Relaxed surfaces of Sr5Mo2N7 (P-1)

Miller indices refer to the conventional cell with roughly a = 6.4 Å, b = 9.2 Å, c = 9.3 Å, alpha = 64.9°, beta = 83.0°, gamma = 89.7°. A slab's termination, or an adsorbate's site, needn't be the most stable one. Unless it was free, the lattice is the bulk crystal's, which may come from another functional.

A (111) slab (8 Mo, 28 N and 20 Sr atoms), relaxed in r2SCAN:
56
Lattice="9.9411 0 0 -4.3905 9.7616 0 0 0 25.494" pbc="T T F"
Sr 9.66 0.223 8.217
Sr 1.878 3.347 8.406
N 5.934 7.545 8.462
N 1.212 5.819 8.722
N -0.47 2.713 8.972
Sr -1.24 5.469 9.027
Sr 1.067 8.526 8.985
N 7.348 0.589 9.127
N 3.197 1.359 9.168
Sr 4.771 5.486 9.211
N 6.622 3.783 9.576
Mo 7.787 2.312 9.723
N -1.252 7.973 10.02
Mo -3.285 7.795 10.095
Mo 2.736 0.143 10.431
Mo 1.601 5.691 10.537
N -3.65 9.689 10.637
N 2.89 4.331 10.66
Sr 4.713 2.571 11.043
N 2.177 7.376 11.044
N 5.896 6.594 11.262
Sr 0.66 2.506 11.429
Sr 3.814 9.219 11.354
N 0.048 5.205 11.489
N 8.038 2.117 11.556
N 3.418 0.547 12.095
Sr 7.399 4.719 12.095
Sr 0.11 7.881 12.522
Sr 4.07 6.044 12.972
N 5.152 3.616 13.399
Sr -3.22 9.206 13.399
N 0.532 2.046 13.938
N 4.132 8.72 14.005
Sr 7.91 1.657 14.065
Sr 0.365 4.706 14.14
N -1.717 7.33 14.231
Sr 3.856 1.592 14.451
N 2.002 6.549 14.45
N 1.289 9.594 14.834
N 7.829 4.236 14.857
Mo 2.578 8.234 14.957
Mo 5.834 4.021 15.063
Mo -2.477 6.13 15.399
N 5.432 5.952 15.474
Mo 0.783 1.852 15.771
N 1.948 0.38 15.918
N 5.372 2.804 16.326
Sr -0.591 8.439 16.283
N 1.222 3.574 16.367
N 9.04 1.45 16.522
Sr 3.112 5.399 16.509
Sr 5.42 8.456 16.467
N 2.967 8.106 16.772
N -1.754 6.38 17.032
Sr 6.692 0.816 17.088
Sr -1.09 3.94 17.277

A (101) slab (8 Mo, 28 N and 20 Sr atoms), relaxed in r2SCAN:
56
Lattice="9.2598 0 0 3.9108 9.9635 0 0 0 26.4445" pbc="T T F"
Sr 9.446 0.506 7.855
Sr 10.379 6.429 8.106
N 11.683 8.635 8.224
N 10.436 3.901 8.306
Sr 3.692 3.689 8.906
N 5.249 8.564 9.054
N 3.455 6.022 9.318
Mo 3.595 7.87 9.462
N 8.439 1.668 9.739
Sr 6.479 6.223 9.729
Mo 9.943 3.066 9.838
Sr 10.35 9.879 9.877
N 8.996 7.424 10.015
N 5.89 3.62 10.245
N 2.201 2.48 10.713
Mo 7.432 2.877 10.959
N 8.89 4.166 11.215
N 12.343 8.396 11.201
Sr 5.59 9.855 11.205
Sr 10.844 5.918 11.352
Mo 8.365 8.023 11.664
N 8.417 9.897 11.788
N 6.644 7.351 11.928
Sr 4.424 2.51 12.11
N 7.049 2.118 12.591
N 9.426 7.326 13.016
Sr 4.438 7.069 13.148
Sr 11.153 9.535 13.187
Sr 10.186 2.803 13.258
Sr 7.641 5.269 13.296
N 2.654 5.012 13.429
N 1.12 0.256 13.853
Sr 7.656 9.828 14.335
N 5.435 4.987 14.517
N 3.663 2.441 14.657
Mo 3.714 4.314 14.78
Sr 10.495 6.42 15.093
Sr 6.489 2.482 15.239
N 8.996 3.942 15.244
N 12.449 8.171 15.229
Mo 4.647 9.46 15.485
N 9.878 9.857 15.731
N 6.19 8.718 16.2
N 3.084 4.914 16.43
Sr 1.729 2.459 16.568
Mo 11.396 9.272 16.606
N 8.989 0.706 16.706
Sr 5.6 6.115 16.716
Mo 8.485 4.467 16.982
N 8.625 6.316 17.126
N 6.83 3.773 17.39
Sr 8.387 8.648 17.538
N 10.903 8.436 18.138
N 9.656 3.703 18.221
Sr 10.96 5.908 18.339
Sr 7.982 1.868 18.59

A (010) slab (8 Mo, 28 N and 20 Sr atoms), relaxed in r2SCAN:
56
Lattice="6.4529 0 0 -1.0745 9.2541 0 0 0 31.9367" pbc="T T F"
Sr 0.472 9.085 7.894
N 4.148 4.295 8.226
N 2.533 1.581 9.013
Sr -0.016 4.421 9.297
N 4.975 8.253 9.258
Mo 3.53 3.1 9.45
Sr 3.356 6.245 9.499
N 1.345 7.741 9.855
N 5.089 2.567 10.374
Mo -0.36 7.677 10.55
N 2.427 4.102 10.628
Sr 4.148 0.195 10.785
Sr 1.01 1.686 11.168
N 5.462 5.9 11.287
N -0.877 8.711 12.25
Sr 4.478 3.72 12.541
Sr 1.38 5.234 12.659
Mo 4.951 6.955 12.935
N 3.059 1.369 13.086
N 0.376 2.907 13.332
N 3.183 6.94 13.389
Sr 5.456 0.789 14.211
Mo 1.913 2.318 14.23
N -0.459 6.351 14.324
Sr 1.294 8.337 14.585
N 2.78 3.834 14.889
N 1.271 1.218 15.578
Sr 3.899 5.898 15.834
Sr 0.604 4.668 16.103
N 4.307 0.094 16.359
N 1.723 6.732 17.048
Sr 3.209 2.229 17.352
N 4.962 4.216 17.612
Sr 0.122 0.523 17.726
Mo 2.59 8.249 17.707
N 1.32 3.626 18.548
N 4.127 7.659 18.604
N 1.444 9.197 18.851
Mo 6.005 3.611 19.002
Sr 3.123 5.333 19.277
Sr 0.025 6.846 19.396
N 5.38 1.855 19.687
N 5.494 4.666 20.649
Sr 3.493 8.88 20.768
Sr 1.429 1.117 21.152
N 2.076 6.465 21.308
Mo 4.863 2.889 21.387
N -0.586 7.999 21.562
N 3.158 2.825 22.082
Sr 1.147 4.321 22.438
Mo 0.973 7.466 22.487
Sr 4.519 6.145 22.64
N 5.98 2.313 22.678
N 1.97 8.985 22.924
N 0.355 6.272 23.71
Sr 4.031 1.482 24.043

A (10-1) slab (12 Mo, 42 N and 30 Sr atoms), relaxed in r2SCAN:
84
Lattice="9.2598 0 0 4.0495 11.2206 0 0 0 29.2695" pbc="T T F"
Sr 6.439 5.298 7.945
Sr 10.833 6.861 8.29
N 4.748 7.382 8.288
Sr 3.368 3.045 8.474
N 10.331 9.331 8.467
N 7.776 3.498 8.827
N 4.79 1.018 8.889
N 10.714 4.426 8.967
Sr 7.058 8.606 9.09
Sr 3.596 9.667 9.078
N 8.378 6.358 9.337
N 5.809 10.989 9.43
Mo 8.992 4.567 9.648
Mo 9.844 10.706 9.567
N 4.878 4.862 9.934
Mo 4.464 6.711 9.986
Mo 3.279 0.476 10.166
N 7.31 0.107 10.434
Sr 6.156 2.63 10.548
N 2.734 7.038 10.618
Sr 9.513 1.48 10.657
N 8.5 10.101 10.862
N 5.583 7.719 11.082
N 2.899 1.943 11.194
Sr 9.682 7.874 11.414
N 9.028 4.113 11.473
Sr 2.479 4.489 11.512
Sr 6.919 5.791 12.039
Sr 6.539 9.653 12.555
N 0.345 0.459 13.033
Sr 10.833 11.133 12.971
N 6.333 2.487 13.146
Sr 3.732 7.682 13.059
N 7.928 7.678 13.477
N 4.912 5.398 13.635
Sr 8.974 2.905 13.75
N 10.722 8.635 13.698
Sr 3.119 1.611 13.762
N 1.988 4.153 14.086
Mo 5.915 3.786 14.355
N 8.456 10.579 14.43
Mo 9.046 8.784 14.488
N 4.992 9.25 14.839
Mo 4.402 11.045 14.782
Mo 3.483 4.822 14.915
N 7.411 4.455 15.183
Sr 9.684 5.702 15.52
Sr 6.28 6.997 15.507
N 4.486 3.21 15.635
N 11.986 11.194 15.571
N 1.47 0.93 15.792
N 3.066 6.121 16.124
Sr 5.666 0.926 16.211
N 9.054 8.149 16.236
Sr 11.875 8.695 16.298
Sr 6.909 10.175 16.714
Sr 2.479 2.817 17.231
Sr 6.92 4.119 17.758
N 9.631 4.495 17.797
Sr 8.977 0.734 17.855
N 6.5 6.664 18.076
N 3.815 0.888 18.187
N 4.948 9.728 18.408
Sr 9.145 7.128 18.612
N 6.665 1.57 18.651
Sr 3.243 5.978 18.721
N 11.349 8.501 18.836
Mo 6.119 8.131 19.104
Mo 4.935 1.897 19.284
N 4.52 3.746 19.336
Mo 9.667 4.041 19.622
Mo 3.604 9.123 19.702
N 7.639 8.84 19.839
N 1.02 2.25 19.932
Sr 2.34 0.001 20.179
Sr 9.852 10.162 20.191
N 7.944 4.182 20.302
N 10.883 5.11 20.442
N 4.609 7.589 20.38
Sr 6.03 5.563 20.796
N 12.377 10.497 20.803
N 4.651 1.225 20.982
Sr 7.825 1.747 20.979
Sr 2.959 3.31 21.324
